Relaxed point defects in BaTiTeO6 (P312)

Each is one defect in a periodic cell, named by the atoms that it adds and removes. Nearby atoms may have rearranged, and its site needn't be the most stable one. Unless it was free, the lattice is the bulk crystal's, which may come from another functional.

One O vacancy (Ba8O47Te8Ti8), loosely relaxed in r2SCAN:
71
Lattice="-5.2328 -9.0636 0 -10.4657 0 0 0 0 -11.4914" pbc="T T T"
Ba -7.881 -4.4 -11.463
Ba -5.132 -0.155 -11.483
O -11.434 -7.187 -9.998
O -8.27 -8.998 -9.787
O -8.717 -6.28 -9.779
O -3.644 -6.201 -9.798
O -10.942 -4.468 -9.842
O -3.727 -2.6 -9.79
O -6.161 -7.292 -9.704
O -5.848 -4.374 -9.674
O -11.416 -1.764 -9.676
O -8.857 -2.652 -9.568
O -6.325 -1.652 -9.464
Te -13.128 -7.603 -8.801
Ti -10.436 -6.113 -8.849
Te -7.758 -7.517 -8.661
Ti -5.154 -5.959 -8.617
Te -10.476 -3.065 -8.607
Te -5.192 -2.947 -8.597
Ti -2.581 -1.464 -8.596
Ti -7.814 -1.691 -8.13
O -9.384 -7.351 -7.661
O -12.012 -6.527 -7.681
O -9.964 -4.592 -7.576
O -4.496 -4.41 -7.588
O -12.117 -2.872 -7.607
O -7.211 -9.011 -7.547
O -4.126 -7.119 -7.51
O -6.817 -6.271 -7.547
O -4.221 -1.69 -7.521
O -6.704 -2.912 -7.307
O -9.564 -1.926 -7.325
O -7.524 -0.136 -7.269
Ba -15.601 -8.917 -5.768
Ba -10.515 -8.938 -5.775
Ba -12.991 -4.747 -5.81
Ba -7.992 -4.672 -5.712
O -6.39 -7.304 -3.977
O -11.614 -7.225 -3.99
O -8.957 -6.391 -3.974
O -3.735 -6.378 -3.987
O -10.989 -4.47 -3.981
O -3.627 -2.883 -3.997
O -11.387 -1.742 -3.982
O -3.237 -0.014 -3.994
O -13.646 -9.053 -3.94
O -5.89 -4.51 -3.941
O -8.818 -2.789 -3.922
O -6.169 -1.755 -3.941
Ti -2.599 -1.558 -2.998
Te -7.941 -7.589 -2.874
Te -13.146 -7.54 -2.862
Ti -5.325 -6.065 -2.857
Te -5.21 -3.051 -2.89
Te -10.414 -2.999 -2.876
Ti -10.535 -6.025 -2.822
Ti -7.79 -1.493 -2.847
O -12.497 -8.983 -1.757
O -9.521 -7.354 -1.789
O -4.261 -7.347 -1.78
O -6.946 -6.355 -1.766
O -12.188 -6.242 -1.809
O -9.903 -4.504 -1.771
O -4.687 -4.549 -1.791
O -11.984 -2.73 -1.803
O -4.156 -1.87 -1.807
O -2.13 -0.004 -1.799
O -6.73 -2.721 -1.737
O -9.416 -1.792 -1.744
Ba -0.188 -0.024 -0.057
Ba -2.623 -4.429 -0.015

One O vacancy (Ba8O47Te8Ti8, charge +1, atomic moments summing to 0.8 μB), loosely relaxed in r2SCAN:
71
Lattice="-5.2328 -9.0636 0 -10.4657 0 0 0 0 -11.4914" pbc="T T T"
O -8.32 -9.012 -9.756
O -11.457 -7.283 -9.831
O -8.751 -6.299 -9.758
O -3.648 -6.277 -9.796
O -10.971 -4.483 -9.796
O -3.69 -2.656 -9.788
O -6.189 -7.321 -9.684
O -5.818 -4.449 -9.688
O -11.423 -1.756 -9.694
O -8.856 -2.688 -9.63
O -6.318 -1.765 -9.584
Ti -10.393 -6.056 -8.757
Te -13.065 -7.483 -8.667
Te -7.784 -7.541 -8.64
Ti -5.199 -5.995 -8.598
Te -10.479 -3.034 -8.624
Te -5.171 -2.995 -8.632
Ti -2.592 -1.479 -8.598
Ti -7.796 -1.743 -8.284
O -9.376 -7.306 -7.593
O -11.996 -6.374 -7.577
O -9.883 -4.528 -7.583
O -4.516 -4.447 -7.585
O -12.085 -2.843 -7.583
O -7.388 -0.049 -7.586
O -7.246 -9.027 -7.526
O -14.578 -7.143 -7.464
O -6.815 -6.294 -7.534
O -4.247 -1.716 -7.547
O -6.725 -2.904 -7.369
O -9.521 -1.833 -7.428
Ba -10.484 -8.968 -5.734
Ba -5.217 -8.952 -5.718
Ba -7.954 -4.666 -5.671
Ba -13.04 -4.643 -5.729
O -13.638 -9.051 -3.972
O -6.392 -7.288 -3.978
O -11.597 -7.239 -3.989
O -8.955 -6.382 -3.969
O -3.723 -6.369 -3.989
O -11.006 -4.471 -3.968
O -5.866 -4.508 -3.953
O -3.645 -2.844 -3.984
O -11.417 -1.754 -3.974
O -6.186 -1.764 -3.954
O -3.231 -0.002 -3.984
O -8.846 -2.782 -3.936
Ti -2.611 -1.546 -2.958
Te -7.938 -7.575 -2.867
Te -13.139 -7.546 -2.877
Ti -5.31 -6.063 -2.86
Te -10.428 -2.999 -2.869
Te -5.225 -3.045 -2.885
Ti -7.808 -1.495 -2.86
Ti -10.536 -6.022 -2.828
O -7.374 -9.056 -1.783
O -12.509 -8.994 -1.77
O -9.508 -7.329 -1.776
O -4.254 -7.349 -1.795
O -6.928 -6.357 -1.76
O -12.181 -6.262 -1.806
O -9.912 -4.498 -1.763
O -4.7 -4.543 -1.786
O -11.994 -2.725 -1.787
O -6.756 -2.73 -1.752
O -4.179 -1.867 -1.789
O -9.431 -1.779 -1.758
Ba -0.177 -0.006 -0.084
Ba -7.855 -4.451 -0.018
Ba -2.628 -4.448 -0.047
Ba -5.141 -0.129 -0.023

One O vacancy (Ba16O95Te16Ti16, charge +2), relaxed in r2SCAN:
143
Lattice="10.4657 9.0636 0 -10.4657 9.0636 0 0 9.0636 11.4914" pbc="T T T"
O -3.617 6.317 1.735
O 7.303 9.073 1.735
O -8.911 11.57 1.681
O -0.524 13.626 1.749
O -3.654 15.364 1.743
O -0.556 4.533 1.781
O 1.587 6.284 1.762
O -6.234 7.244 1.819
O -0.966 7.269 1.768
O 4.241 7.286 1.761
O -3.114 9.095 1.782
O 2.062 9.094 1.784
O -0.98 10.808 1.791
O 4.206 10.818 1.763
O 9.44 10.779 1.803
O -6.309 10.906 1.806
O -3.537 11.803 1.762
O 1.655 11.808 1.782
O 6.878 11.792 1.753
O -5.797 13.626 1.779
O 4.698 13.628 1.759
O 1.618 15.372 1.785
O -0.952 16.354 1.761
Te 7.84 10.545 2.844
Ti -5.075 12.137 2.825
Te -5.216 15.128 2.845
Te 5.325 15.076 2.84
Ti -2.612 16.608 2.845
Ti -0.069 3.035 2.894
Te 0.034 6.043 2.86
Ti -2.557 7.552 2.878
Ti 2.634 7.556 2.866
Te -2.535 10.556 2.885
Te 2.648 10.569 2.872
Ti 0.052 12.087 2.873
Ti 5.255 12.066 2.85
Te -0.012 15.099 2.856
Te -7.779 10.882 3.009
Ti 2.683 16.355 3.011
O 2.974 18.173 3.493
O 0.643 4.555 3.915
O -1.54 6.255 3.949
O -4.226 7.282 3.941
O -4.128 10.806 3.935
O 6.292 10.804 3.944
O -4.552 13.643 3.896
O 5.888 13.612 3.926
O -6.77 15.335 3.947
O -1.57 15.343 3.937
O -4.221 16.36 3.935
O 0.994 16.35 3.946
O -2.043 18.149 3.942
O 1.026 7.262 3.967
O -1.991 9.071 3.984
O 3.204 9.087 3.969
O 1.099 10.852 3.987
O -1.572 11.811 3.969
O 3.662 11.804 3.955
O 8.846 11.805 3.951
O 0.602 13.65 3.953
O 3.721 15.251 4.034
O -6.687 11.871 4.13
O 1.137 20.067 4.091
Ba -5.167 9.09 5.762
Ba 0.08 9.07 5.782
Ba 2.592 13.463 5.809
Ba -2.586 13.608 5.769
Ba 7.865 13.59 5.785
Ba -7.88 13.711 5.821
Ba -5.222 18.12 5.775
Ba -0.055 18.139 5.771
O -0.977 7.291 7.535
O -3.182 9.097 7.495
O -1.038 10.813 7.524
O -3.61 11.805 7.494
O -5.792 13.638 7.519
O -0.539 13.604 7.517
O 4.682 13.616 7.503
O 1.578 15.345 7.485
O -3.666 15.368 7.515
O 6.81 15.356 7.497
O -0.991 16.319 7.495
O 4.257 16.343 7.483
O -3.147 18.157 7.506
O 2.066 18.162 7.457
O -1.044 19.911 7.509
O 4.194 19.884 7.487
O -3.611 20.861 7.52
O 1.628 20.888 7.504
O -0.528 22.716 7.521
O 2.073 9.081 7.602
O 4.182 10.813 7.556
O 1.619 11.762 7.562
O -8.881 15.393 7.582
O -6.233 16.351 7.564
Te -2.618 10.58 8.593
Ti -5.231 12.088 8.594
Ti 0.008 12.074 8.631
Ti 5.247 12.084 8.615
Te -5.22 15.108 8.625
Te 0.02 15.1 8.596
Te 5.239 15.104 8.59
Ti -2.599 16.612 8.605
Ti 2.628 16.617 8.561
Ti 7.848 16.615 8.586
Te -2.601 19.637 8.613
Te 2.624 19.636 8.574
Ti 0.014 21.16 8.611
Te 0.009 24.188 8.645
Te 2.635 10.564 8.682
Ti -7.829 16.62 8.708
O -1.607 11.778 9.719
O 3.636 11.816 9.74
O -4.649 13.617 9.699
O 0.577 13.625 9.708
O 5.804 13.631 9.697
O -1.544 15.354 9.691
O 3.666 15.353 9.669
O 8.898 15.383 9.717
O -4.207 16.331 9.718
O 1.02 16.34 9.672
O 6.233 16.339 9.68
O -2.043 18.154 9.709
O 3.18 18.151 9.665
O 8.389 18.157 9.694
O -4.165 19.889 9.712
O 1.064 19.887 9.681
O 6.286 19.893 9.686
O -1.602 20.869 9.703
O 3.625 20.86 9.679
O 0.554 22.694 9.733
O 1.064 10.832 9.765
O -6.768 15.349 9.755
O -9.465 16.339 9.775
O -7.266 18.164 9.809
Ba -2.602 13.599 11.44
Ba 2.634 13.629 11.44
Ba 5.223 18.126 11.439
Ba 10.325 18.156 11.401
Ba -2.584 22.674 11.44
Ba -5.11 18.116 11.483
Ba 0.038 18.121 11.451
Ba 2.629 22.608 11.452

One O vacancy (Ba8O47Te8Ti8, charge +2), loosely relaxed in HSE06:
71
Lattice="-5.2328 -9.0636 0 -10.4657 0 0 0 0 -11.4914" pbc="T T T"
O -14.155 -6.609 -9.808
O -3.63 -2.78 -9.759
O -8.44 -9.039 -9.691
O -11.54 -7.169 -9.702
O -8.772 -6.305 -9.704
O -5.785 -4.58 -9.699
O -11.009 -4.452 -9.739
O -8.883 -2.694 -9.73
O -6.257 -1.896 -9.706
O -11.441 -1.712 -9.7
O -6.257 -7.4 -9.636
Ti -10.324 -5.952 -8.682
Te -5.156 -3.082 -8.672
Te -7.844 -7.595 -8.595
Ti -5.285 -6.081 -8.573
Te -10.483 -2.972 -8.646
Ti -2.622 -1.512 -8.621
Te -13 -7.255 -8.498
Ti -7.781 -1.788 -8.488
O -12.687 -9.029 -8.071
O -4.532 -4.537 -7.618
O -9.794 -4.44 -7.617
O -12.035 -2.781 -7.556
O -4.262 -1.81 -7.566
O -9.403 -7.271 -7.54
O -6.826 -6.345 -7.51
O -6.754 -2.918 -7.498
O -9.456 -1.768 -7.542
O -2.092 0.001 -7.488
O -14.536 -7.156 -7.402
O -11.941 -6.214 -7.409
Ba -5.289 -9.06 -5.671
Ba -10.369 -9.048 -5.667
Ba -7.907 -4.609 -5.635
Ba -2.642 -4.453 -5.642
O -13.673 -9.028 -3.956
O -8.392 -9.035 -3.953
O -6.309 -7.271 -3.96
O -8.886 -6.362 -3.954
O -11.025 -4.517 -3.951
O -5.809 -4.48 -3.964
O -3.703 -2.725 -3.963
O -11.488 -1.817 -3.958
O -6.252 -1.758 -3.954
O -11.531 -7.326 -3.944
O -14.09 -6.31 -3.947
O -8.915 -2.768 -3.95
Te -13.101 -7.554 -2.865
Te -7.858 -7.549 -2.855
Ti -10.487 -6.054 -2.851
Ti -5.24 -6.021 -2.877
Te -10.476 -3.031 -2.862
Te -5.261 -2.997 -2.872
Ti -7.877 -1.498 -2.871
Ti -2.628 -1.521 -2.858
O -12.568 -9.029 -1.752
O -7.303 -9.036 -1.769
O -14.664 -7.279 -1.778
O -9.417 -7.301 -1.762
O -12.091 -6.334 -1.776
O -6.851 -6.333 -1.766
O -9.915 -4.509 -1.772
O -4.695 -4.48 -1.786
O -12.05 -2.781 -1.781
O -6.817 -2.744 -1.782
O -9.493 -1.791 -1.775
O -4.246 -1.786 -1.776
Ba -5.321 -9.026 -0.106
Ba -13.091 -4.558 -0.075
Ba -7.837 -4.503 -0.07
Ba -5.206 -0.015 -0.042

One O vacancy (Ba8O47Te8Ti8, charge +1, atomic moments summing to 0.8 μB), relaxed in HSE06:
71
Lattice="-5.2328 -9.0636 0 -10.4657 0 0 0 0 -11.4914" pbc="T T T"
O -11.463 -7.263 -9.811
O -3.654 -6.275 -9.78
O -10.974 -4.476 -9.777
O -3.678 -2.672 -9.775
O -8.335 -9.013 -9.743
O -6.205 -7.325 -9.68
O -8.762 -6.299 -9.742
O -5.817 -4.459 -9.679
O -11.419 -1.748 -9.687
O -8.855 -2.686 -9.63
O -6.297 -1.779 -9.586
Te -13.061 -7.452 -8.65
Ti -10.396 -6.047 -8.743
Te -7.795 -7.544 -8.637
Ti -5.211 -6.006 -8.595
Te -10.473 -3.026 -8.624
Te -5.165 -3.006 -8.635
Ti -2.592 -1.478 -8.602
Ti -7.782 -1.754 -8.302
O -9.384 -7.303 -7.595
O -11.999 -6.356 -7.561
O -9.886 -4.518 -7.584
O -4.532 -4.459 -7.587
O -12.072 -2.825 -7.587
O -4.239 -1.736 -7.552
O -7.392 -0.053 -7.635
O -7.259 -9.028 -7.531
O -14.592 -7.152 -7.474
O -6.825 -6.304 -7.536
O -6.722 -2.906 -7.392
O -9.503 -1.832 -7.446
Ba -10.473 -8.985 -5.733
Ba -5.224 -8.971 -5.719
Ba -7.941 -4.654 -5.672
Ba -13.052 -4.615 -5.726
O -13.642 -9.051 -3.962
O -8.453 -9.058 -3.975
O -11.587 -7.253 -3.98
O -6.373 -7.287 -3.969
O -8.941 -6.374 -3.967
O -3.704 -6.368 -3.976
O -11.011 -4.478 -3.963
O -3.657 -2.826 -3.976
O -11.432 -1.765 -3.967
O -5.853 -4.508 -3.947
O -8.861 -2.781 -3.931
O -6.199 -1.768 -3.945
Te -13.129 -7.553 -2.875
Te -7.923 -7.567 -2.871
Ti -5.293 -6.058 -2.861
Te -10.44 -3.004 -2.872
Te -5.231 -3.04 -2.884
Ti -7.821 -1.5 -2.86
Ti -2.618 -1.541 -2.949
Ti -10.527 -6.028 -2.837
O -12.517 -9.005 -1.774
O -7.366 -9.048 -1.793
O -9.489 -7.322 -1.786
O -4.24 -7.341 -1.796
O -6.912 -6.353 -1.772
O -12.162 -6.278 -1.811
O -9.915 -4.5 -1.777
O -4.696 -4.534 -1.794
O -12.006 -2.732 -1.798
O -6.766 -2.736 -1.763
O -4.192 -1.853 -1.796
O -9.445 -1.785 -1.766
Ba -2.622 -4.467 -0.051
Ba -0.191 -0.004 -0.103
Ba -7.857 -4.464 -0.016
Ba -5.147 -0.101 -0.024

One O vacancy (Ba8O47Te8Ti8), loosely relaxed in HSE06:
71
Lattice="-5.2328 -9.0636 0 -10.4657 0 0 0 0 -11.4914" pbc="T T T"
Ba -7.885 -4.414 -11.458
Ba -5.132 -0.122 -11.482
O -11.431 -7.168 -9.98
O -8.28 -9.003 -9.775
O -8.724 -6.287 -9.771
O -3.652 -6.189 -9.783
O -10.95 -4.463 -9.823
O -3.72 -2.609 -9.779
O -6.173 -7.299 -9.699
O -5.849 -4.381 -9.665
O -11.412 -1.758 -9.667
O -8.857 -2.655 -9.566
O -6.311 -1.667 -9.467
Te -13.121 -7.555 -8.785
Ti -10.435 -6.107 -8.843
Te -7.768 -7.523 -8.659
Ti -5.166 -5.968 -8.614
Te -10.47 -3.06 -8.606
Te -5.186 -2.956 -8.599
Ti -2.581 -1.467 -8.597
Ti -7.799 -1.708 -8.138
O -9.392 -7.354 -7.668
O -12.012 -6.5 -7.665
O -7.222 -9.013 -7.552
O -6.83 -6.28 -7.551
O -9.961 -4.583 -7.579
O -4.508 -4.422 -7.591
O -12.107 -2.864 -7.615
O -4.138 -7.119 -7.516
O -4.214 -1.708 -7.524
O -6.693 -2.918 -7.318
O -9.552 -1.926 -7.341
O -7.516 -0.156 -7.315
Ba -10.518 -8.96 -5.78
Ba -15.598 -8.938 -5.772
Ba -13.007 -4.711 -5.804
Ba -7.98 -4.664 -5.713
O -6.371 -7.302 -3.971
O -11.603 -7.239 -3.981
O -8.944 -6.382 -3.974
O -3.717 -6.379 -3.975
O -10.995 -4.475 -3.976
O -3.641 -2.861 -3.986
O -11.405 -1.753 -3.975
O -3.23 -0.005 -3.985
O -13.645 -9.055 -3.93
O -5.875 -4.511 -3.934
O -8.835 -2.787 -3.917
O -6.184 -1.763 -3.932
Ti -2.609 -1.55 -2.988
Te -7.926 -7.579 -2.881
Te -13.135 -7.547 -2.859
Ti -5.308 -6.062 -2.856
Te -10.427 -3.002 -2.879
Te -5.217 -3.047 -2.886
Ti -10.527 -6.029 -2.834
Ti -7.802 -1.5 -2.846
O -7.357 -9.057 -1.809
O -12.504 -8.994 -1.761
O -9.5 -7.342 -1.802
O -4.247 -7.342 -1.783
O -6.93 -6.351 -1.779
O -12.171 -6.256 -1.816
O -9.909 -4.505 -1.785
O -4.684 -4.542 -1.798
O -11.996 -2.734 -1.814
O -4.17 -1.859 -1.81
O -9.431 -1.797 -1.754
O -6.741 -2.729 -1.746
Ba -0.212 -0.024 -0.077
Ba -2.618 -4.444 -0.018
